Crystal record: CaRu2SiP (I4mm)

CaRu2SiP was built from SrRu2SiP (I4mm; itself a constructed crystal) by replacing Sr by Ca.

We optimised the atoms and lattice with plane-wave r2SCAN in our DFT code, keeping the symmetry. For comparison we relaxed it with PBEsol (our DFT code).

Computing times, on virtual CPUs of a shared AMD EPYC server
Method | k-points | One run
r2SCAN (our DFT code) | 9×9×9 | 48 s on 1 CPU
PBEsol (our DFT code) | 9×9×9 | 33 s on 1 CPU
revTPSS (VASP) | 9×9×9 | not given
mBEEF (VASP) | 9×9×9 | not given
HSE06 (our DFT code) | 7×7×7 | 65 s on 2 CPUs
HISS+SOC (our DFT code) | 7×7×7 | 2.4 min on 8 CPUs
PBEsol+DMFT (w2dynamics) | 10×10×10 | not given
One run is the wall time to compute the 5-atom cell from scratch, at fixed geometry with those k-points, plus any analysis of its bands, orbitals and charges, which differs between methods. DMFT's k-points and times are for primitive cells, which can have fewer atoms, and one run covers its bands and all the iterations of its loop.

The formation energy's elemental references include orthorhombic P. The plasma energy is the unscreened one, from the bands' slopes on the Fermi surface, which was sampled on a fine grid of its own, and not on the k-mesh. It is not the plasmon's energy, which is shifted by transitions between bands. Among metals that have been measured, Drude fits to optical data mostly come within 10% of such values for simple and noble metals. They are up to about 40% lower for transition metals and their compounds, and lower still for strongly correlated ones. The mean over directions is a root mean square. The resistivity is only the part that phonons cause in a perfect, ordered crystal, by the Boltzmann equation with harmonic phonons and no thermal expansion. In tests, half of 74 compounds measured 1.1 to 2 times r2SCAN's value, or 1.2 to 2.1 times PBEsol's, in part from their defects. A quarter measured more, carbides often several times as much, and a few about a third less than was computed. The mean over directions is the inverse of the mean conductivity, and is near a polycrystal's value.

The crystal is tetragonal (I4mm). Its primitive cell in fractional coordinates:
a, b, c = 4.111, 4.111, 5.641 Å; α, β, γ = 111.37°, 68.63°, 90°
Si 0.3644 0.6356 0.2712
P 0.6316 0.3684 0.7368
Ca 0.9972 0.0028 0.0055
Ru 0.7438 0.7562 0.5124
Ru 0.2438 0.2562 0.5124

Property | Method and value
Formation energy (eV/atom) | r2SCAN gives −0.939, PBEsol gives −0.891
Volume per atom (Å³) | r2SCAN gives 16.34, PBEsol gives 16.03
Resistivity from phonons at 300 K (mean over directions), in μΩ cm | r2SCAN gives 26.9, PBEsol gives 24.8
Drude plasma energy (mean over directions), in eV | r2SCAN gives 4.05, PBEsol gives 3.97

It has no band gap in r2SCAN. It has none in HSE06 or HISS+SOC either. Dynamical mean-field theory (PBEsol+DMFT in w2dynamics; U = 4.7 eV and J = 0.62 eV on Ru d; a static U of 2 eV on P p) describes the paramagnet at 600 K. Such results depend on U and J, and some true Mott insulators stay metals. The paramagnet is a Fermi liquid. It has a mass enhancement of 1.1 and no large unscreened d moment.

At 0 K, r2SCAN finds no imaginary vibration in a supercell of 320 atoms.